Relaxed structures: P63/mmc Pm(0001) on Fm-3m SrO(100)

6 cells of Pm(0001) on 5 of SrO(100), with [11-20] along [011]; the film is strained by −0.5% and −4.3% in the plane and +3.5% along its normal. The learned potential PET-MAD placed the film on the substrate, for up to three pairs of terminations. DFT then relaxed up to 6 Å on each side of the interface, with the rest of the substrate held and the rest of the film rigid, and the same atoms of each slab alone.

The interface (O35Pm24Sr35), relaxed in r2SCAN+rVV10:
94
Lattice="3.6408 0 0 0 18.2039 0 0 0 40.32" pbc="T T F"
Sr 3.64 0 6.528
Sr 3.64 3.641 6.528
Sr 3.64 7.282 6.528
Sr 3.64 10.922 6.528
Sr 3.64 14.563 6.528
O 1.819 1.816 6.599
O 1.819 5.457 6.599
O 1.819 9.098 6.599
O 1.819 12.738 6.599
O 1.819 16.379 6.599
O 3.639 0.001 9.08
Sr 1.821 1.822 9.078
O 3.639 3.642 9.08
Sr 1.821 5.463 9.078
O 3.639 7.283 9.08
Sr 1.821 9.104 9.078
O 3.639 10.924 9.08
Sr 1.821 12.744 9.078
O 3.639 14.565 9.08
Sr 1.821 16.385 9.078
Sr 0 0 11.66
O 1.82 1.82 11.66
Sr 0 3.641 11.66
O 1.82 5.461 11.66
Sr 0 7.282 11.66
O 1.82 9.102 11.66
Sr 0 10.922 11.66
O 1.82 12.743 11.66
Sr 0 14.563 11.66
O 1.82 16.384 11.66
O 0 0 14.234
Sr 1.82 1.82 14.234
O 0 3.641 14.234
Sr 1.82 5.461 14.234
O 0 7.282 14.234
Sr 1.82 9.102 14.234
O 0 10.922 14.234
Sr 1.82 12.743 14.234
O 0 14.563 14.234
Sr 1.82 16.384 14.234
Sr 0 0 16.809
O 1.82 1.82 16.809
Sr 0 3.641 16.809
O 1.82 5.461 16.809
Sr 0 7.282 16.809
O 1.82 9.102 16.809
Sr 0 10.922 16.809
O 1.82 12.743 16.809
Sr 0 14.563 16.809
O 1.82 16.384 16.809
Sr 1.821 5.477 19.35
O 0.003 0.002 19.429
Sr 1.824 1.807 19.398
O 0.002 3.661 19.367
O 0 7.287 19.377
Sr 1.819 9.102 19.363
O 0 10.909 19.374
Sr 1.821 12.725 19.35
O 0.001 14.542 19.366
Sr 1.823 16.394 19.398
Sr 0.003 3.71 21.855
Sr 3.638 7.305 21.91
Sr 3.638 10.892 21.909
Sr 0.006 14.486 21.856
O 1.827 1.92 22.003
O 1.819 5.511 21.99
O 1.819 9.098 22.006
O 1.823 12.686 21.971
O 1.825 16.291 21.988
Sr 0.006 0 22.059
Pm 1.839 15.935 24.447
Pm 1.833 2.268 24.482
Pm 1.836 5.602 24.544
Pm 1.821 12.575 24.539
Pm 1.793 9.088 24.558
Pm 0.051 18.157 25.823
Pm 3.086 10.741 27.415
Pm 0.522 13.839 27.448
Pm 3.04 4.545 27.483
Pm 0.577 7.6 27.464
Pm 1.127 1.781 28.018
Pm 2.419 16.642 28.079
Pm 2.702 2.463 30.757
Pm 0.881 5.497 30.757
Pm 2.702 8.531 30.757
Pm 0.881 11.565 30.757
Pm 2.702 14.599 30.757
Pm 0.881 17.633 30.757
Pm 2.692 0.46 33.699
Pm 0.872 3.494 33.699
Pm 2.692 6.528 33.699
Pm 0.872 9.562 33.699
Pm 2.692 12.596 33.699
Pm 0.872 15.63 33.699

The strained slab of P63/mmc Pm(0001) alone (Pm24), relaxed in r2SCAN+rVV10:
24
Lattice="3.6408 0 0 0 18.2039 0 0 0 22.4" pbc="T T F"
Pm 2.837 2.39 6.936
Pm 1.013 5.445 6.948
Pm 2.829 8.454 6.949
Pm 2.821 14.535 6.925
Pm 1.012 11.511 6.952
Pm 1.013 17.584 6.984
Pm 0.994 1.417 9.793
Pm 2.854 4.452 9.776
Pm 0.989 7.475 9.796
Pm 2.843 10.521 9.772
Pm 0.987 13.542 9.777
Pm 2.857 16.584 9.786
Pm 2.794 2.246 12.836
Pm 0.973 5.28 12.836
Pm 2.794 8.314 12.836
Pm 0.973 11.348 12.836
Pm 2.794 14.382 12.836
Pm 0.973 17.416 12.836
Pm 2.784 0.243 15.778
Pm 0.964 3.277 15.778
Pm 2.784 6.311 15.778
Pm 0.964 9.345 15.778
Pm 2.784 12.379 15.778
Pm 0.964 15.413 15.778
